Relaxed structures from a DFT study of one Zn atom on free-standing monolayer 1H-WS2 with two S vacancies, one in each face and as close as they can be

They can include metastable forms and reference structures, such as a clean host or a free molecule. Learned potentials proposed many of the starting structures, and made any amorphous part.

A slab (S52W27Zn), relaxed in r2SCAN+rVV10:
80
Lattice="14.2655 8.2362 0 -14.2655 8.2362 0 0 0 17" pbc="T T F"
S -6.357 5.491 6.75
S -3.174 5.482 6.742
S -0.001 5.497 6.74
S 3.172 5.481 6.742
S -4.782 8.236 6.743
S -1.597 8.234 6.732
S 1.595 8.234 6.732
S 4.78 8.235 6.743
S -6.352 10.983 6.747
S -3.177 10.983 6.735
S -0.001 10.973 6.727
S 3.175 10.983 6.735
S 6.35 10.983 6.747
S -1.564 13.751 6.747
S 1.562 13.751 6.747
S -4.731 2.732 6.757
S -1.546 2.702 6.756
S 1.542 2.702 6.756
S 4.729 2.732 6.758
S 6.355 5.491 6.75
S -11.255 8.246 6.789
S -7.985 8.241 6.755
S 7.982 8.241 6.755
S 11.252 8.246 6.789
S -4.719 13.745 6.759
S 4.717 13.744 6.759
W -6.333 3.659 8.312
W -3.153 3.659 8.316
W -0.002 3.676 8.323
W 3.15 3.658 8.316
W 6.33 3.658 8.312
W -7.952 6.41 8.314
W -4.764 6.404 8.304
W -1.591 6.41 8.301
W 1.589 6.41 8.301
W 4.762 6.403 8.305
W 7.949 6.41 8.314
W -9.579 9.148 8.32
W -0.001 9.144 8.29
W 9.576 9.149 8.32
W -6.372 9.15 8.308
W -3.182 9.152 8.297
W 3.18 9.152 8.297
W 6.369 9.15 8.308
W -4.752 11.898 8.306
W -1.581 11.889 8.292
W 1.579 11.888 8.292
W 4.75 11.898 8.306
W -3.107 14.637 8.328
W 0 14.638 8.313
W 3.104 14.636 8.328
W -1.381 0.976 8.355
W 1.377 0.975 8.355
S -4.739 2.743 9.873
S 4.736 2.742 9.873
S -1.553 2.757 9.91
S 1.55 2.756 9.909
S -6.35 5.493 9.87
S -3.173 5.496 9.869
S -0.001 5.52 9.873
S 3.171 5.495 9.87
S 6.348 5.493 9.87
S -7.97 8.24 9.873
S -4.773 8.238 9.861
S -1.592 8.241 9.857
S 1.59 8.241 9.857
S 4.77 8.238 9.861
S 7.968 8.24 9.873
S -11.232 8.254 9.879
S 11.229 8.254 9.879
S -6.347 10.982 9.869
S -3.168 10.979 9.862
S -0.001 10.967 9.852
S 3.166 10.978 9.862
S 6.345 10.982 9.869
S -4.731 13.729 9.872
S -1.547 13.71 9.892
S 1.545 13.71 9.892
S 4.728 13.729 9.872
Zn -0.003 16.306 10.273

A slab (S52W27Zn), relaxed in r2SCAN+rVV10:
80
Lattice="14.2655 8.2362 0 -14.2655 8.2362 0 0 0 17" pbc="T T F"
S -1.543 2.662 5.841
S 1.54 2.662 5.841
S -4.745 2.761 5.84
S 4.742 2.761 5.84
S -9.541 5.53 5.844
S -6.347 5.516 5.842
S -3.162 5.486 5.841
S -0.001 5.48 5.844
S 3.159 5.486 5.841
S 6.345 5.516 5.842
S 9.538 5.53 5.844
S -11.211 8.274 5.841
S -7.955 8.264 5.841
S -4.756 8.259 5.844
S -1.585 8.253 5.842
S 1.583 8.253 5.842
S 4.754 8.259 5.844
S 7.952 8.264 5.841
S 11.208 8.274 5.841
S -6.337 11.008 5.842
S -3.152 11.026 5.841
S -0.001 11.017 5.84
S 3.15 11.026 5.841
S 6.334 11.008 5.842
S -1.516 13.841 5.841
S 1.513 13.841 5.841
W -1.419 0.842 7.394
W 1.417 0.842 7.394
W -3.151 3.644 7.4
W -0.001 3.623 7.401
W 3.148 3.644 7.4
W -6.339 3.682 7.402
W 6.337 3.682 7.402
W -7.944 6.435 7.402
W -4.751 6.419 7.402
W -1.583 6.41 7.402
W 1.581 6.41 7.402
W 4.748 6.419 7.402
W 7.942 6.435 7.402
W -11.149 6.459 7.401
W 11.146 6.459 7.401
W -9.556 9.176 7.4
W -6.352 9.174 7.402
W -3.166 9.183 7.402
W -0.001 9.177 7.402
W 3.163 9.184 7.402
W 6.35 9.174 7.402
W 9.553 9.176 7.4
W -4.742 11.931 7.402
W 4.74 11.931 7.402
W -1.563 11.957 7.4
W 1.56 11.957 7.4
W -0.001 14.857 7.394
S -1.543 2.656 8.957
S 1.54 2.656 8.956
S -4.744 2.761 8.961
S 4.741 2.761 8.961
S -9.542 5.531 8.959
S -6.347 5.516 8.961
S -3.162 5.484 8.962
S -0.001 5.478 8.959
S 3.159 5.484 8.962
S 6.345 5.516 8.961
S 9.54 5.531 8.959
S -11.215 8.277 8.956
S -7.957 8.265 8.962
S -4.756 8.259 8.96
S -1.585 8.253 8.961
S 1.583 8.253 8.961
S 4.754 8.259 8.96
S 7.954 8.265 8.962
S 11.213 8.277 8.956
S -6.337 11.008 8.961
S -3.151 11.027 8.962
S -0.001 11.019 8.961
S 3.149 11.027 8.962
S 6.334 11.008 8.961
S -1.511 13.843 8.956
S 1.509 13.843 8.956
Zn -0.003 0.028 11.16
